Relaxed structures from a DFT study of Ag on In's site in InAl7N8 (Cm)

They can include metastable forms and reference structures, such as a clean host or a free molecule. Learned potentials proposed many of the starting structures, and made any amorphous part.

A periodic cell (AgAl28In3N32, charge -2), relaxed in r2SCAN:
64
Lattice="-5.0701 6.3149 5.4776 5.0701 6.3149 -5.4776 -5.1002 6.3149 -5.4806" pbc="T T T"
Al -0.045 11.049 -8.233
N -0.734 9.471 -7.43
Al -2.62 9.475 -7.307
Al -2.508 12.629 -7.299
N -0.593 12.63 -7.269
Al -2.62 15.785 -7.307
N 1.841 6.315 -5.452
N -3.161 9.48 -5.451
In 0.004 9.468 -5.484
N 2.106 9.466 -5.48
In -5.079 12.63 -5.488
N -2.967 12.63 -5.461
N -3.161 15.78 -5.451
Al -0.128 6.315 -5.443
Al -5.126 9.411 -5.433
Al -0.034 12.629 -5.424
Al -5.126 15.848 -5.433
Al -2.563 7.875 -4.535
Al 2.561 7.864 -4.537
N -5.748 10.939 -4.49
Al -2.536 11.048 -4.512
N -0.658 11.149 -4.466
Al -2.536 14.212 -4.511
N -5.748 14.32 -4.49
N -0.665 7.81 -4.438
N -5.799 8.054 -4.421
N -5.799 17.206 -4.422
Al -5.115 7.895 -2.756
N -3.189 4.719 -2.708
Al -0.015 4.746 -2.713
N 1.892 4.763 -2.7
N -3.188 7.911 -2.708
Al -0.015 7.884 -2.713
N 1.892 7.867 -2.7
Al -5.111 11.025 -2.74
N -3.205 11.02 -2.717
Al -0.03 11.1 -2.682
Al -5.111 14.234 -2.74
N -3.205 14.24 -2.716
N -0.801 12.63 -2.064
N -0.723 6.315 -1.958
N -5.804 9.474 -1.952
N -5.659 12.63 -1.865
Al -2.503 3.158 -1.829
N -0.585 3.161 -1.813
Al -2.614 6.315 -1.83
Al -2.503 9.472 -1.828
N -0.585 9.469 -1.813
Al -7.602 12.63 -1.821
Al -2.611 12.63 -1.809
Ag -10.026 12.63 -0.072
N -3.147 6.315 0.031
In -5.066 9.477 -0.006
N -2.964 9.478 -0.002
N -7.83 12.63 -0.004
Al -2.525 4.721 0.95
Al -2.525 7.908 0.95
Al -7.634 11.07 0.943
Al -2.509 11.081 0.941
N -5.728 7.796 1.012
N -5.735 11.134 1.039
N -3.169 4.746 2.75
Al -5.1 7.845 2.796
N -3.169 7.885 2.751

A periodic cell (AgAl28In3N32, atomic moments summing to 1.5 μB), relaxed in r2SCAN:
64
Lattice="-5.0701 6.3149 5.4776 5.0701 6.3149 -5.4776 -5.1002 6.3149 -5.4806" pbc="T T T"
Al -0.017 11.054 -8.178
N -0.733 9.479 -7.441
Al -2.621 9.476 -7.311
Al -2.514 12.63 -7.298
N -0.593 12.63 -7.27
Al -2.62 15.783 -7.312
N -2.95 6.315 -5.463
N 1.9 6.315 -5.459
Al -5.101 9.45 -5.463
N -3.162 9.476 -5.454
In 0.003 9.458 -5.487
N 2.119 9.454 -5.466
In -5.084 12.63 -5.481
N -2.974 12.629 -5.466
Al -5.101 15.809 -5.463
N -3.162 15.784 -5.455
Al -0.052 6.315 -5.449
Al -0.03 12.63 -5.425
N -0.689 7.779 -4.467
Al -2.575 7.905 -4.509
Al 2.538 7.871 -4.522
N -5.749 10.922 -4.479
Al -2.538 11.053 -4.519
N -0.66 11.144 -4.478
Al -2.539 14.207 -4.52
N -5.749 14.337 -4.479
N -5.752 8.02 -4.419
N -5.751 17.24 -4.419
N -3.18 4.715 -2.696
Al -0.024 4.756 -2.724
N 1.894 4.761 -2.714
Al -5.088 7.891 -2.7
N -3.18 7.915 -2.695
Al -0.024 7.874 -2.724
N 1.894 7.869 -2.714
Al -5.109 11.026 -2.729
N -3.196 11.031 -2.715
Al -0.014 11.076 -2.722
Al -5.109 14.233 -2.729
N -3.196 14.228 -2.715
N -0.74 12.629 -2.059
N -0.716 6.315 -1.955
N -5.803 9.465 -1.963
Al -2.496 3.148 -1.823
N -0.577 3.158 -1.822
Al -2.601 6.315 -1.818
Al -2.496 9.482 -1.823
N -0.578 9.472 -1.822
Al -7.619 12.63 -1.844
N -5.686 12.63 -1.828
Al -2.594 12.63 -1.836
Ag -0.019 12.631 -0.062
N -3.143 6.315 0.035
In -5.067 9.486 -0.01
N -2.951 9.491 0.012
Al -2.529 4.725 0.952
N -5.73 7.801 1
Al -2.53 7.905 0.952
Al -7.644 11.038 0.968
Al -2.532 11.074 0.956
N -5.759 11.165 1.011
N -3.168 4.745 2.755
Al -5.084 7.869 2.755
N -3.168 7.885 2.755

A periodic cell (AgAl28In3N32, charge +2), relaxed in r2SCAN:
64
Lattice="-5.0701 6.3149 5.4776 5.0701 6.3149 -5.4776 -5.1002 6.3149 -5.4806" pbc="T T T"
Al -0.007 11.06 -8.117
N -0.727 9.482 -7.425
Al -2.619 9.481 -7.298
Al -2.528 12.631 -7.274
Al -2.619 15.78 -7.298
N -0.601 12.631 -7.249
Al -5.087 9.472 -5.468
In -0.005 9.457 -5.465
In -5.088 12.63 -5.465
Al -5.087 15.789 -5.468
Al -0.029 6.315 -5.445
N 1.934 6.316 -5.445
N 2.12 9.449 -5.447
N -3.166 9.473 -5.444
N -2.986 12.631 -5.449
Al -0.021 12.631 -5.414
N -3.166 15.788 -5.444
N -0.703 7.765 -4.467
Al -2.583 7.924 -4.497
Al 2.501 7.875 -4.487
N -5.746 10.912 -4.453
Al -2.548 11.057 -4.514
N -0.665 11.156 -4.458
Al -2.548 14.204 -4.514
N -5.746 14.35 -4.454
N -5.744 7.971 -4.394
N -5.745 17.29 -4.393
N -3.181 4.719 -2.689
Al -0.035 4.766 -2.708
N 1.887 4.761 -2.696
N -3.181 7.912 -2.688
Al -0.035 7.865 -2.708
N 1.887 7.871 -2.696
Al -5.094 11.028 -2.707
N -3.171 11.04 -2.698
Al 0.027 11.023 -2.74
Al -5.095 14.234 -2.708
N -3.172 14.222 -2.698
Al -5.077 7.886 -2.64
N -0.647 12.632 -2.021
N -0.718 6.316 -1.933
N -5.797 9.464 -1.948
Al -7.602 12.631 -1.88
Al -2.495 3.152 -1.811
N -0.575 3.154 -1.808
Al -2.595 6.316 -1.801
Al -2.496 9.48 -1.811
N -0.576 9.478 -1.807
N -5.679 12.631 -1.807
Al -2.612 12.631 -1.819
N -3.139 6.316 0.048
In -5.075 9.489 0.012
N -2.95 9.498 0.031
N -8.111 12.631 -0.03
Ag -0.07 12.628 -0.043
Al -2.528 4.727 0.961
N -5.734 7.791 1.019
Al -2.528 7.905 0.962
Al -7.653 11.022 0.981
Al -2.57 11.072 0.991
N -5.774 11.181 1.011
Al -5.043 7.924 2.737
N -3.153 4.74 2.763
N -3.152 7.893 2.763

A periodic cell (AgAl28In3N32, charge +4), relaxed in r2SCAN:
64
Lattice="-5.0701 6.3149 5.4776 5.0701 6.3149 -5.4776 -5.1002 6.3149 -5.4806" pbc="T T T"
Al -0.044 11.096 -8.217
N -0.748 9.534 -7.464
Al -2.603 9.525 -7.297
Al -2.537 12.63 -7.306
N -0.618 12.63 -7.273
Al -2.602 15.736 -7.296
N -3.17 9.486 -5.46
In -0.052 9.494 -5.518
N 2.045 9.473 -5.488
In -5.071 12.63 -5.502
N -2.966 12.63 -5.471
N -3.17 15.774 -5.46
Al -0.099 6.315 -5.372
N 1.898 6.315 -5.429
Al -0.03 12.63 -5.426
N -0.727 7.793 -4.476
Al 2.455 7.965 -4.478
N -5.828 8.05 -4.47
N -5.762 10.927 -4.517
Al -2.555 11.083 -4.51
Al -2.556 14.177 -4.51
N -5.762 14.333 -4.517
N -5.828 17.21 -4.47
Al -2.563 8.038 -4.443
N -0.67 11.189 -4.385
Al 0.154 10.792 -2.826
Al -5.14 10.918 -2.798
Al -5.14 14.343 -2.798
N -3.213 4.72 -2.713
Al -0.058 4.791 -2.711
N 1.843 4.754 -2.703
Al -5.114 7.849 -2.739
Al -0.058 7.839 -2.711
N -3.213 7.911 -2.713
N 1.843 7.877 -2.703
N -3.228 11.019 -2.723
N -3.228 14.241 -2.723
Al -7.457 12.63 -2.069
N -5.818 9.411 -1.986
N -0.758 6.315 -1.949
Al -2.534 3.144 -1.816
N -0.603 3.166 -1.819
Al -2.63 6.315 -1.825
Al -2.533 9.486 -1.816
N -0.603 9.465 -1.818
N -5.529 12.63 -1.827
Al -3.306 12.63 -1.831
N -9.194 12.63 -0.723
Ag -0.821 12.63 -0.166
N -8.113 12.63 -0.089
Al -0.013 3.147 0.007
N -3.165 6.315 0.019
In -5.122 9.451 -0.04
N -3.025 9.472 -0.01
Al -0.013 9.483 0.008
Al -2.521 4.729 0.866
Al -2.521 7.902 0.866
Al -7.634 10.908 1.035
Al -2.615 10.98 1
N -5.797 11.153 1.001
N -5.74 7.756 1.093
N -3.09 4.727 2.722
N -3.09 7.904 2.722
Al -4.916 8.154 2.652

A periodic cell (AgAl28In3N32, charge -1, atomic moments summing to 0.8 μB), relaxed in r2SCAN:
64
Lattice="-5.0701 6.3149 5.4776 5.0701 6.3149 -5.4776 -5.1002 6.3149 -5.4806" pbc="T T T"
Al -0.029 11.061 -8.203
N -0.732 9.482 -7.442
Al -2.621 9.477 -7.31
Al -2.512 12.635 -7.294
N -0.593 12.634 -7.267
Al -2.621 15.792 -7.31
Al -0.11 6.319 -5.45
N 1.852 6.319 -5.457
Al -5.111 9.427 -5.453
N -3.161 9.476 -5.452
In 0.005 9.474 -5.489
N 2.113 9.466 -5.475
In -5.086 12.634 -5.479
N -2.974 12.634 -5.46
Al -5.111 15.84 -5.454
N -3.162 15.793 -5.452
Al -0.03 12.634 -5.423
Al -2.549 7.878 -4.533
Al 2.524 7.865 -4.531
N -5.747 10.922 -4.484
Al -2.538 11.052 -4.514
N -0.659 11.154 -4.47
Al -2.538 14.216 -4.514
N -5.747 14.345 -4.484
N -0.659 7.809 -4.447
N -5.795 8.018 -4.423
N -5.798 17.249 -4.423
N -3.183 4.724 -2.709
Al -0.015 4.753 -2.715
N 1.894 4.767 -2.701
Al -5.098 7.892 -2.725
N -3.182 7.914 -2.709
Al -0.015 7.886 -2.715
N 1.894 7.873 -2.701
Al -5.102 11.03 -2.735
N -3.196 11.027 -2.716
Al -0.023 11.101 -2.7
Al -5.102 14.239 -2.735
N -3.196 14.241 -2.716
N -0.717 6.319 -1.955
N -5.802 9.471 -1.965
N -0.77 12.634 -2.033
N -5.659 12.634 -1.863
Al -2.498 3.159 -1.829
N -0.579 3.159 -1.815
Al -2.605 6.319 -1.827
Al -2.498 9.48 -1.829
N -0.579 9.48 -1.815
Al -7.596 12.634 -1.827
Al -2.599 12.634 -1.816
N -3.142 6.319 0.031
In -5.066 9.479 -0.011
N -2.958 9.487 0.002
Ag -10.075 12.632 -0.013
N -7.88 12.636 -0.009
Al -7.62 11.076 0.945
Al -2.547 11.087 0.947
Al -2.529 4.726 0.952
N -5.729 7.799 1.008
Al -2.529 7.913 0.951
N -5.729 11.145 1.03
N -3.167 4.751 2.751
Al -5.093 7.853 2.778
N -3.167 7.887 2.751

A periodic cell (AgAl28In3N32, charge +1, atomic moments summing to 2.3 μB), relaxed in r2SCAN:
64
Lattice="-5.0701 6.3149 5.4776 5.0701 6.3149 -5.4776 -5.1002 6.3149 -5.4806" pbc="T T T"
Al -0.012 11.056 -8.18
N -0.73 9.486 -7.45
Al -2.616 9.483 -7.314
Al -2.517 12.63 -7.303
N -0.592 12.63 -7.278
Al -2.616 15.777 -7.314
N -2.946 6.315 -5.468
Al -0.056 6.315 -5.451
N 1.896 6.315 -5.454
Al -5.089 9.479 -5.476
N -3.156 9.484 -5.457
In -0.01 9.478 -5.487
N 2.104 9.462 -5.468
In -5.086 12.63 -5.487
N -2.975 12.63 -5.471
Al -5.089 15.78 -5.476
N -3.156 15.776 -5.457
Al -0.024 12.63 -5.423
N -0.687 7.786 -4.475
Al -2.565 7.92 -4.51
Al 2.508 7.879 -4.529
N -5.762 8.031 -4.456
N -5.75 10.923 -4.476
Al -2.544 11.061 -4.517
Al -2.544 14.199 -4.517
N -5.75 14.336 -4.476
N -5.762 17.228 -4.456
N -0.664 11.166 -4.443
N -3.182 4.715 -2.706
Al -0.024 4.761 -2.73
N 1.895 4.76 -2.72
Al -5.082 7.889 -2.703
N -3.182 7.915 -2.706
Al -0.024 7.869 -2.73
N 1.895 7.87 -2.72
Al -5.105 11.024 -2.729
N -3.19 11.035 -2.71
Al 0.007 11.039 -2.71
Al -5.105 14.235 -2.729
N -3.19 14.224 -2.71
N -0.718 6.315 -1.961
N -5.8 9.458 -1.973
N -0.735 12.63 -1.99
Al -7.596 12.63 -1.856
Al -2.501 3.153 -1.822
N -0.579 3.166 -1.819
Al -2.602 6.315 -1.823
Al -2.501 9.477 -1.822
N -0.579 9.464 -1.819
N -5.676 12.63 -1.829
Al -2.644 12.63 -1.818
N -3.143 6.315 0.032
In -5.08 9.466 -0.01
N -2.966 9.483 0.01
Ag -10.154 12.63 -0.015
Al -2.531 4.728 0.949
Al -2.531 7.902 0.949
Al -2.562 11.065 0.949
N -5.734 7.778 1.035
Al -7.635 11.025 0.967
N -5.757 11.159 1.002
N -3.163 4.747 2.762
Al -5.063 7.906 2.768
N -3.163 7.883 2.762

A periodic cell (AgAl28In3N32, charge +3, atomic moments summing to 0.7 μB), relaxed in r2SCAN:
64
Lattice="-5.0701 6.3149 5.4776 5.0701 6.3149 -5.4776 -5.1002 6.3149 -5.4806" pbc="T T T"
Al -0.043 11.095 -8.236
N -0.739 9.537 -7.449
Al -2.596 9.528 -7.292
Al -2.529 12.63 -7.308
N -0.611 12.63 -7.271
Al -2.595 15.733 -7.292
Al -5.117 9.457 -5.459
N -3.167 9.499 -5.459
In -0.051 9.495 -5.497
N 2.049 9.478 -5.49
In -5.058 12.63 -5.506
N -2.951 12.63 -5.468
Al -5.117 15.804 -5.459
N -3.167 15.762 -5.459
Al -0.103 6.315 -5.363
N 1.881 6.315 -5.421
Al -0.026 12.63 -5.419
N -0.739 7.792 -4.476
Al -2.6 7.987 -4.492
Al 2.487 7.973 -4.477
N -5.811 8.051 -4.477
N -5.754 10.94 -4.519
Al -2.549 11.079 -4.502
Al -2.549 14.182 -4.502
N -5.754 14.321 -4.519
N -5.811 17.209 -4.477
N -0.659 11.196 -4.359
Al -5.113 7.85 -2.758
Al 0.166 10.822 -2.782
Al -5.149 10.917 -2.795
Al -5.149 14.343 -2.795
N -3.207 4.722 -2.725
Al -0.059 4.785 -2.719
N 1.848 4.754 -2.704
Al -0.059 7.845 -2.719
N -3.207 7.909 -2.725
N 1.848 7.877 -2.704
N -3.233 11.017 -2.72
N -3.234 14.243 -2.72
N -0.752 6.315 -1.952
N -5.809 9.408 -1.972
Al -7.475 12.63 -2.011
Al -2.533 3.154 -1.824
N -0.598 3.169 -1.815
Al -2.629 6.315 -1.834
Al -2.532 9.477 -1.824
N -0.598 9.462 -1.815
N -5.526 12.63 -1.822
Al -3.331 12.63 -1.827
N -9.254 12.629 -0.792
Ag -0.909 12.63 -0.244
N -8.148 12.63 -0.089
N -3.161 6.315 0.017
In -5.121 9.45 -0.019
N -3.021 9.468 -0.013
Al -2.511 4.731 0.871
Al -2.511 7.9 0.871
Al -7.67 10.959 0.985
Al -2.583 10.972 1.001
N -5.809 11.153 1.002
N -5.729 7.75 1.119
N -3.068 4.721 2.719
N -3.069 7.91 2.719
Al -4.904 8.124 2.696

A periodic cell (AgAl28In3N32, charge +3, atomic moments summing to 2.1 μB), relaxed in r2SCAN:
64
Lattice="-5.0701 6.3149 5.4776 5.0701 6.3149 -5.4776 -5.1002 6.3149 -5.4806" pbc="T T T"
Al -0.031 11.105 -8.201
N -0.734 9.542 -7.437
Al -2.592 9.53 -7.295
Al -2.529 12.63 -7.293
Al -2.592 15.731 -7.295
N -0.609 12.63 -7.242
Al -5.098 9.434 -5.466
N -3.162 9.488 -5.459
In -0.047 9.487 -5.481
N 2.06 9.455 -5.485
In -5.064 12.63 -5.487
N -2.959 12.63 -5.456
Al -5.098 15.826 -5.466
N -3.162 15.772 -5.459
Al -0.13 6.315 -5.382
N 1.854 6.315 -5.432
Al -0.019 12.63 -5.402
N -0.751 7.786 -4.47
Al 2.478 7.937 -4.474
N -5.798 8.002 -4.452
Al -2.618 7.964 -4.49
N -5.752 10.907 -4.522
Al -2.548 11.073 -4.498
Al -2.548 14.188 -4.498
N -5.752 14.353 -4.522
N -5.798 17.258 -4.452
N -0.656 11.193 -4.354
Al 0.172 10.85 -2.768
Al -5.157 10.912 -2.79
Al -5.157 14.348 -2.79
N -3.201 4.721 -2.707
Al -0.061 4.783 -2.716
N 1.848 4.763 -2.699
Al -5.101 7.84 -2.724
Al -0.061 7.847 -2.716
N -3.201 7.91 -2.707
N 1.848 7.868 -2.699
N -3.243 11.013 -2.725
N -3.243 14.247 -2.725
N -5.804 9.403 -1.959
Al -7.502 12.63 -2.005
N -0.744 6.315 -1.939
Al -2.529 3.144 -1.822
N -0.592 3.153 -1.809
Al -2.62 6.315 -1.824
Al -2.529 9.487 -1.822
N -0.591 9.478 -1.809
N -5.537 12.63 -1.846
Al -3.34 12.63 -1.841
N -9.212 12.629 -0.93
Ag -0.96 12.63 -0.424
N -8.166 12.63 -0.1
N -3.15 6.315 0.027
In -5.117 9.458 -0.003
N -3.01 9.491 -0.007
Al -2.512 4.714 0.871
Al -2.512 7.916 0.871
Al -7.688 10.982 0.988
Al -2.592 11.008 1.004
N -5.821 11.16 1.007
N -5.726 7.752 1.123
N -3.055 4.701 2.704
N -3.055 7.93 2.704
Al -4.899 8.096 2.71

A periodic cell (AgAl56In7N64, charge -2), relaxed in r2SCAN:
128
Lattice="-10.1702 -6.3149 -0.003 10.1702 -6.3149 0.003 0.0301 -6.3149 10.9582" pbc="T T T"
Al -0.036 -9.527 0.045
N 1.93 -9.468 0.027
N -7.83 -6.315 0.002
Al -5.179 -6.315 0.037
N -3.183 -6.315 0.029
N 2.11 -6.315 0.006
Al 5.053 -6.314 0.041
N 6.971 -6.315 0.026
N 1.929 -3.161 0.027
Al -0.036 -3.104 0.045
Al -2.501 -11.07 0.938
Al 2.541 -11.07 0.947
Al -7.63 -7.874 0.944
Al -2.54 -7.9 0.946
Al 7.67 -7.874 0.94
Al -2.54 -4.73 0.947
N -0.66 -8.006 1.006
Al 2.533 -7.899 0.953
N -5.723 -7.809 1.035
N 4.408 -7.778 1.017
N 4.408 -4.851 1.017
N -5.723 -4.821 1.035
Al 2.533 -4.731 0.953
N -0.66 -4.624 1.006
N -0.694 -10.886 1.058
N -0.694 -1.743 1.057
Al -0.011 -11.053 2.721
Al -0.019 -7.923 2.749
Al 10.159 -7.892 2.724
Al -0.019 -4.708 2.75
N -3.186 -11.075 2.766
Al 5.088 -11.062 2.764
N 1.916 -11.033 2.772
N -8.254 -7.912 2.769
Al -5.082 -7.882 2.762
N -3.167 -7.879 2.769
N 1.901 -7.912 2.767
Al 5.079 -7.873 2.752
N 6.984 -7.87 2.768
N -3.167 -4.751 2.769
Al 5.078 -4.756 2.752
N 1.901 -4.718 2.766
N -0.699 -9.479 3.535
N -5.781 -6.315 3.526
N 4.368 -6.315 3.523
N -0.699 -3.151 3.535
Al 2.493 -12.63 3.645
Al -7.577 -9.467 3.647
Al -2.583 -9.483 3.646
Al 2.593 -9.478 3.649
Al 7.587 -9.462 3.649
Al -2.489 -12.63 3.65
N -0.572 -12.63 3.683
N -5.654 -9.478 3.67
N 4.517 -9.466 3.673
Al -2.481 -6.315 3.653
N -0.565 -6.315 3.666
Al 2.479 -6.315 3.654
N -2.952 -12.63 5.49
Al -0.008 -12.63 5.515
N 1.948 -12.63 5.505
In -10.144 -9.47 5.477
N -8.03 -9.468 5.482
Al -5.088 -9.47 5.515
N -3.138 -9.471 5.505
In 0.027 -9.476 5.48
N 2.141 -9.476 5.484
Al 5.082 -9.474 5.517
N 7.032 -9.474 5.508
In -5.052 -6.315 5.478
N -2.942 -6.315 5.489
Al -0.013 -6.315 5.528
N 1.945 -6.315 5.508
In 5.107 -6.315 5.475
Al -2.52 -14.209 6.436
Al 2.561 -14.208 6.438
Al 2.561 -11.051 6.437
Al -7.61 -11.046 6.436
Al -2.52 -11.05 6.436
Al -2.506 -7.891 6.449
Al 2.561 -7.898 6.439
N -0.643 -14.092 6.497
N -0.644 -11.168 6.497
Al 7.664 -11.054 6.452
N -5.727 -10.935 6.487
N 4.439 -10.941 6.495
N -5.731 -8.004 6.492
N 4.443 -8.009 6.49
N -0.631 -7.793 6.494
N -0.631 -4.837 6.495
N -3.163 -14.225 8.238
Al -0.003 -14.194 8.243
N 1.917 -14.193 8.243
Al 5.088 -14.228 8.241
N -8.246 -11.068 8.229
Al -0.002 -11.066 8.242
N 1.918 -11.066 8.243
Al -5.078 -11.032 8.232
N -3.163 -11.034 8.238
Al 5.088 -11.031 8.24
N 6.989 -11.026 8.244
N -3.182 -7.919 8.241
N 1.925 -7.876 8.232
Al 5.092 -7.912 8.235
Al 10.167 -11.1 8.283
Al -0.004 -7.846 8.279
N -0.761 -6.316 8.906
N -0.705 -12.63 8.999
N -5.789 -9.473 8.998
N 4.381 -9.472 9
Al -2.479 -15.791 9.134
N -0.564 -15.779 9.138
Al 2.49 -15.799 9.138
Al -7.574 -12.629 9.148
N -5.621 -12.63 9.107
Al -2.598 -12.63 9.143
Al 2.594 -12.629 9.133
N 4.509 -12.629 9.142
Al 7.605 -12.63 9.149
Al -2.48 -9.468 9.134
N -0.564 -9.481 9.139
Al 2.491 -9.46 9.138
Ag -10.002 -12.629 10.907
N -2.949 -15.79 10.956
In 5.12 -15.778 10.956
In 0.022 -12.63 10.955
N -2.949 -9.47 10.956
In 5.12 -9.482 10.955

A periodic cell (AgAl56In7N64, atomic moments summing to 1.5 μB), relaxed in r2SCAN:
128
Lattice="-10.1702 -6.3149 -0.003 10.1702 -6.3149 0.003 0.0301 -6.3149 10.9582" pbc="T T T"
In -5.077 -9.471 0.001
N -2.962 -9.482 0.012
Al -0.014 -9.494 0.027
N 1.929 -9.472 0.031
N -8.032 -6.312 0.023
Al -5.111 -6.315 0.039
N -3.156 -6.315 0.03
In 0.001 -6.314 0.004
N 2.112 -6.314 0.011
Al 5.056 -6.313 0.033
N 7.008 -6.312 0.021
In -5.08 -3.16 0
N 1.928 -3.155 0.028
N -2.965 -3.148 0.01
Al -0.013 -3.136 0.015
Al -2.531 -11.07 0.956
Al 2.524 -11.04 0.976
N -0.655 -8.021 1.009
Al -7.644 -7.9 0.969
Al -2.532 -7.901 0.957
Al 2.547 -7.89 0.958
Al 7.628 -7.872 0.953
N -5.757 -7.779 1.014
N 4.426 -7.78 1.016
N -5.758 -4.85 1.014
N 4.425 -4.848 1.017
Al -2.533 -4.728 0.955
Al 2.547 -4.737 0.957
N -0.655 -4.603 1.005
N -0.656 -1.689 1.046
N -0.649 -10.934 1.063
Al -0.007 -4.709 2.749
Al 0.008 -14.195 2.772
N -3.18 -11.073 2.763
Al 0.008 -11.05 2.78
Al 5.074 -11.069 2.761
N 1.916 -11.032 2.784
N -8.256 -7.909 2.776
Al -5.095 -7.876 2.758
N -3.179 -7.877 2.761
Al -0.008 -7.918 2.754
N 1.908 -7.913 2.765
Al 5.076 -7.873 2.759
N 6.992 -7.869 2.764
N -3.179 -4.752 2.76
Al 5.076 -4.754 2.759
N 1.908 -4.715 2.764
N -0.708 -9.479 3.522
N -5.787 -6.315 3.529
N 4.375 -6.314 3.526
N -0.709 -3.142 3.508
Al -2.491 -12.628 3.659
N -0.571 -12.627 3.69
Al 2.498 -12.629 3.666
Al -7.575 -9.473 3.657
N -5.656 -9.472 3.665
Al -2.597 -9.476 3.651
Al 2.598 -9.468 3.662
N 4.517 -9.47 3.667
Al 7.571 -9.467 3.651
Al -2.491 -6.315 3.651
N -0.57 -6.311 3.651
Al 2.486 -6.314 3.653
In -5.068 -12.63 5.478
N -2.957 -12.631 5.487
Al -0.009 -12.631 5.533
N 1.944 -12.63 5.515
In -10.15 -9.463 5.466
N -8.039 -9.47 5.484
Al -5.094 -9.474 5.518
N -3.144 -9.476 5.504
In 0.024 -9.486 5.474
N 2.136 -9.475 5.489
Al 5.078 -9.471 5.521
N 7.029 -9.47 5.505
In -5.058 -6.316 5.485
N -2.948 -6.316 5.484
Al -0.012 -6.317 5.51
N 1.942 -6.315 5.503
Al -2.527 -14.207 6.438
Al 2.562 -14.211 6.441
Al -2.528 -11.054 6.438
Al 7.653 -11.051 6.437
Al -7.612 -11.05 6.431
Al 2.565 -11.05 6.441
Al -2.516 -7.896 6.433
Al 2.561 -7.896 6.434
N -0.648 -14.097 6.502
N -0.65 -11.167 6.503
N -5.733 -10.939 6.497
N 4.442 -10.937 6.497
N -5.732 -8.008 6.494
N 4.44 -8.006 6.5
N -0.639 -7.796 6.47
N -0.64 -4.838 6.474
N -3.168 -14.227 8.248
Al 0.004 -14.195 8.242
N 1.92 -14.193 8.249
Al 5.088 -14.229 8.239
N -8.25 -11.067 8.236
Al 0.004 -11.071 8.241
N 1.921 -11.068 8.248
Al -5.087 -11.035 8.24
N -3.17 -11.037 8.248
Al 5.091 -11.033 8.239
N 7.002 -11.031 8.242
N -3.172 -7.919 8.237
Al 0.004 -7.873 8.226
N 1.922 -7.881 8.238
Al 5.085 -7.911 8.243
Al 0.002 -4.766 8.233
N -0.72 -6.327 8.906
N -0.696 -12.633 9.008
N -5.782 -9.474 9.007
N 4.39 -9.473 9.01
Al -2.479 -15.793 9.133
N -0.559 -15.793 9.143
Al 2.5 -15.792 9.134
Al -7.595 -12.631 9.123
Al -2.585 -12.632 9.134
Al 2.603 -12.63 9.137
N 4.522 -12.63 9.143
Al 7.598 -12.634 9.122
Al -2.481 -9.47 9.131
N -0.561 -9.473 9.136
Al 2.502 -9.47 9.132
N -5.661 -12.631 9.154
Ag 0.01 -6.301 10.887
